Relaxed point defects in MgCd5Sn6As12 (C2)

Each is one defect in a periodic cell, named by the atoms that it adds and removes. Nearby atoms may have rearranged, and its site needn't be the most stable one. Unless it was free, the lattice is the bulk crystal's, which may come from another functional.

In in place of one Cd atom (As24Cd9InMg2Sn12, charge +1), relaxed in r2SCAN:
48
Lattice="7.7563 6.0076 5.8174 -7.7563 6.0076 -5.8174 -3.8769 0 11.6348" pbc="T T T"
As -3.899 7.511 -2.911
Sn -5.834 6.001 -1.914
Sn -2.905 3 -0.964
In -2.902 9.02 -0.97
Mg -0.012 0.015 0.016
As -4.846 4.486 -0.02
As -1.946 1.484 0.943
As -1.923 7.501 0.988
As 0.953 4.507 1.914
Cd -3.915 5.99 1.945
As 0.958 10.562 1.942
Cd -0.973 2.973 2.91
As -5.842 7.512 2.925
Sn -0.951 9.039 2.913
Cd 1.938 6.022 3.844
As -2.912 4.499 3.893
Sn -7.762 6.003 3.882
As -2.874 10.533 3.868
As -0.023 7.508 4.834
Cd -4.824 9.028 4.841
As -0.003 1.469 4.883
Sn -4.846 2.993 4.853
As -6.777 4.5 5.794
As 2.893 4.511 5.836
Sn -1.939 5.996 5.806
As -3.887 1.473 6.77
Sn 0.959 2.965 6.794
As -3.848 7.511 6.79
Cd 0.933 9.024 6.795
As -0.951 4.497 7.727
Cd -5.792 5.997 7.747
Sn 3.899 6.016 7.767
As -1.014 10.552 7.771
Cd -2.889 2.97 8.726
As 1.963 7.508 8.728
Sn -2.897 8.987 8.726
As -4.846 4.493 9.704
Cd 0.005 6.003 9.686
As -4.82 10.535 9.69
As -1.926 1.47 10.714
As -1.948 7.512 10.668
Sn -3.87 5.999 11.6
Mg 5.799 6.003 11.636
As 0.967 4.506 11.656
Sn -0.983 3.029 12.596
Cd -0.978 9.033 12.612
Sn 1.921 6.02 13.562
As 0.023 7.524 14.553

In in place of one Cd atom (As24Cd9InMg2Sn12, charge -1), relaxed in r2SCAN:
48
Lattice="7.7563 6.0076 5.8174 -7.7563 6.0076 -5.8174 -3.8769 0 11.6348" pbc="T T T"
Sn -5.705 6.006 -1.972
Sn -2.89 2.967 -1.045
Cd -2.909 9.06 -0.973
As -4.794 4.466 -0.059
Sn 0.043 5.92 0.032
As -1.896 1.53 0.891
As -1.852 7.523 0.94
Cd -3.85 6.061 1.833
As 0.721 4.255 1.956
As 0.932 10.565 1.955
As -5.774 7.513 2.948
As 3.843 7.471 2.885
Sn -0.964 8.991 2.922
In -1.906 2.252 3.499
Cd 1.884 5.837 3.73
Sn -7.748 6.023 3.847
As -3.012 4.652 3.941
As -2.877 10.495 3.869
As 0.054 7.496 4.819
Sn -4.915 3.046 4.886
Cd -4.832 9.017 4.901
As 0.198 1.451 4.98
Mg -1.922 0.062 5.722
As -6.872 4.512 5.812
As 2.926 4.575 5.847
Sn -1.892 6.058 5.829
As -3.898 1.475 6.746
As -3.809 7.53 6.837
Cd 0.941 9.057 6.781
Sn 1.052 3.038 6.855
As -0.963 4.493 7.732
Cd -5.79 6.02 7.706
As -1.023 10.592 7.729
Sn 3.946 6.058 7.773
Cd -2.921 2.954 8.714
As 1.971 7.547 8.722
As -7.709 7.556 8.684
Sn -2.907 9.043 8.767
As -4.843 4.518 9.676
Cd 0.026 6.018 9.665
As -4.815 10.579 9.714
As -1.891 1.499 10.693
As -1.958 7.485 10.658
Mg -3.84 0.033 11.632
As 0.957 4.515 11.663
Sn -1.027 3.054 12.628
Cd -1.059 8.99 12.622
Sn 1.934 6.023 13.572
